Relaxed structures: P-43m Cu3TaSe4(110) on F-43m GaAs(110)

1 cell of Cu3TaSe4(110) on 2 of GaAs(110), with [001] along [001]; the film is strained by +0.5% and +0.5% in the plane and −0.3% along its normal. The learned potential PET-MAD placed the film on the substrate, for up to three pairs of terminations. DFT then relaxed up to 6 Å on each side of the interface, with the rest of the substrate held and the rest of the film rigid, and the same atoms of each slab alone.

The interface (24 As, 15 Cu, 24 Ga, 20 Se and 5 Ta atoms), relaxed in r2SCAN+rVV10:
88
Lattice="0 5.6497 0 -7.9899 0 0 0 0 57.6" pbc="T T F"
As -4.003 1.229 6.747
As -0.008 1.229 6.747
Ga -6 2.421 7.416
Ga -2.005 2.421 7.416
Ga -3.996 0.015 8.9
Ga -0.001 0.015 8.9
As -5.995 4.246 9
As -2 4.246 9
As -3.996 1.387 10.966
As -0.001 1.387 10.966
Ga -5.992 2.811 10.998
Ga -1.998 2.811 10.998
Ga -3.995 0 12.979
Ga 0 0 12.979
As -5.992 4.237 12.979
As -1.998 4.237 12.979
As -3.995 1.412 14.977
As 0 1.412 14.977
Ga -5.992 2.825 14.977
Ga -1.998 2.825 14.977
Ga -3.995 0 16.974
Ga 0 0 16.974
As -5.992 4.237 16.974
As -1.998 4.237 16.974
As -3.995 1.412 18.972
As 0 1.412 18.972
Ga -5.992 2.825 18.972
Ga -1.998 2.825 18.972
Ga -3.995 0 20.969
Ga 0 0 20.969
As -5.992 4.237 20.969
As -1.998 4.237 20.969
As -3.995 1.412 22.967
As 0 1.412 22.967
Ga -5.992 2.825 22.967
Ga -1.998 2.825 22.967
Ga -3.988 5.635 24.945
As -5.994 4.225 24.976
As -1.992 4.224 24.977
Ga -0.003 5.648 24.96
As -3.975 1.44 26.934
As -0.019 1.416 26.968
Ga -6.005 2.812 26.994
Ga -1.985 2.884 27.044
Ga -3.886 5.309 28.547
Ga -0.07 5.417 28.757
As -5.96 4.171 29.027
As -2.001 4.017 29.23
Cu -6.384 2.951 30.931
Se -7.956 1.176 30.99
Ta -0.111 2.573 32.996
Se -6.097 4.011 33.039
Se -2.059 3.979 32.981
Cu -0.092 5.402 33.024
Se -4.097 1.188 34.966
Se -0.12 1.172 35.001
Cu -6.118 2.564 34.998
Cu -2.097 2.615 34.976
Ta -4.099 2.601 36.958
Se -6.094 4.021 36.96
Se -2.107 4.015 36.96
Cu -4.101 5.428 36.961
Se -0.097 1.19 38.925
Cu -6.09 2.598 38.941
Cu -2.098 2.596 38.942
Se -4.094 1.189 38.957
Ta -0.104 2.601 40.922
Se -6.102 4.015 40.923
Se -2.099 4.021 40.924
Cu -0.106 5.428 40.924
Se -4.092 1.19 42.888
Se -0.099 1.189 42.92
Cu -6.093 2.596 42.905
Cu -2.095 2.598 42.904
Ta -4.099 2.601 44.885
Se -6.094 4.021 44.887
Se -2.107 4.015 44.886
Cu -4.101 5.428 44.887
Cu -6.122 2.551 46.827
Se -4.1 1.188 46.879
Se -0.147 1.207 46.874
Cu -2.131 2.65 46.893
Se -6.049 4.022 48.758
Cu -0.078 5.422 48.837
Ta -0.118 2.601 48.885
Se -2.062 4.018 48.896
Cu -6.002 2.357 50.376
Se -7.893 1.126 50.851

The strained slab of P-43m Cu3TaSe4(110) alone (15 Cu, 20 Se and 5 Ta atoms), relaxed in r2SCAN+rVV10:
40
Lattice="0 5.6497 0 -7.9899 0 0 0 0 33.6" pbc="T T F"
Se -7.922 1.155 6.877
Cu -6.04 2.428 7.298
Se -2.051 4.013 8.816
Ta -0.101 2.604 8.863
Cu -0.07 5.429 8.883
Se -6.036 4.041 8.964
Se -4.093 1.2 10.844
Cu -2.106 2.652 10.823
Se -0.135 1.196 10.87
Cu -6.124 2.567 10.887
Ta -4.091 2.613 12.836
Se -6.086 4.033 12.838
Se -2.099 4.027 12.837
Cu -4.094 5.441 12.838
Se -4.087 1.202 14.834
Se -0.089 1.202 14.802
Cu -6.082 2.61 14.818
Cu -2.091 2.608 14.819
Ta -0.096 2.613 16.799
Se -6.094 4.027 16.8
Se -2.091 4.033 16.801
Cu -0.099 5.441 16.802
Se -4.084 1.202 18.765
Se -0.092 1.202 18.797
Cu -6.086 2.608 18.782
Cu -2.087 2.61 18.781
Ta -4.091 2.613 20.762
Se -6.086 4.033 20.764
Se -2.099 4.027 20.763
Cu -4.094 5.441 20.765
Cu -6.115 2.563 22.704
Se -4.092 1.2 22.756
Se -0.139 1.219 22.751
Cu -2.123 2.663 22.77
Se -6.041 4.035 24.635
Cu -0.071 5.434 24.714
Ta -0.111 2.613 24.762
Se -2.054 4.03 24.773
Cu -5.995 2.369 26.253
Se -7.885 1.138 26.728
